Relaxed crystal structures

BaAgAs (P4/nmm), relaxed in r2SCAN:
{"group": "P4/nmm", "origin": 2, "cell": {"a": 4.659, "c": 7.595}, "sites": [["Ba", "2c", 0.25, 0.25, 0.683], ["Ag", "2a", 0.75, 0.25, 0], ["As", "2c", 0.25, 0.25, 0.2172]]}

BaAgBi (P4/nmm), relaxed in r2SCAN:
{"group": "P4/nmm", "origin": 2, "cell": {"a": 5.062, "c": 7.778}, "sites": [["Ba", "2c", 0.25, 0.25, 0.7006], ["Ag", "2a", 0.75, 0.25, 0], ["Bi", "2c", 0.25, 0.25, 0.2195]]}

CaCuSb (P4/nmm), relaxed in r2SCAN:
{"group": "P4/nmm", "origin": 2, "cell": {"a": 4.456, "c": 6.914}, "sites": [["Ca", "2c", 0.25, 0.25, 0.6957], ["Cu", "2a", 0.75, 0.25, 0], ["Sb", "2c", 0.25, 0.25, 0.2252]]}

BaCuSb (P4/nmm), relaxed in r2SCAN:
{"group": "P4/nmm", "origin": 2, "cell": {"a": 4.784, "c": 7.51}, "sites": [["Ba", "2c", 0.25, 0.25, 0.6972], ["Cu", "2a", 0.75, 0.25, 0], ["Sb", "2c", 0.25, 0.25, 0.1888]]}

CaAgAs (P4/nmm), relaxed in r2SCAN:
{"group": "P4/nmm", "origin": 2, "cell": {"a": 4.259, "c": 7.243}, "sites": [["Ca", "2c", 0.25, 0.25, 0.6714], ["Ag", "2a", 0.75, 0.25, 0], ["As", "2c", 0.25, 0.25, 0.2555]]}
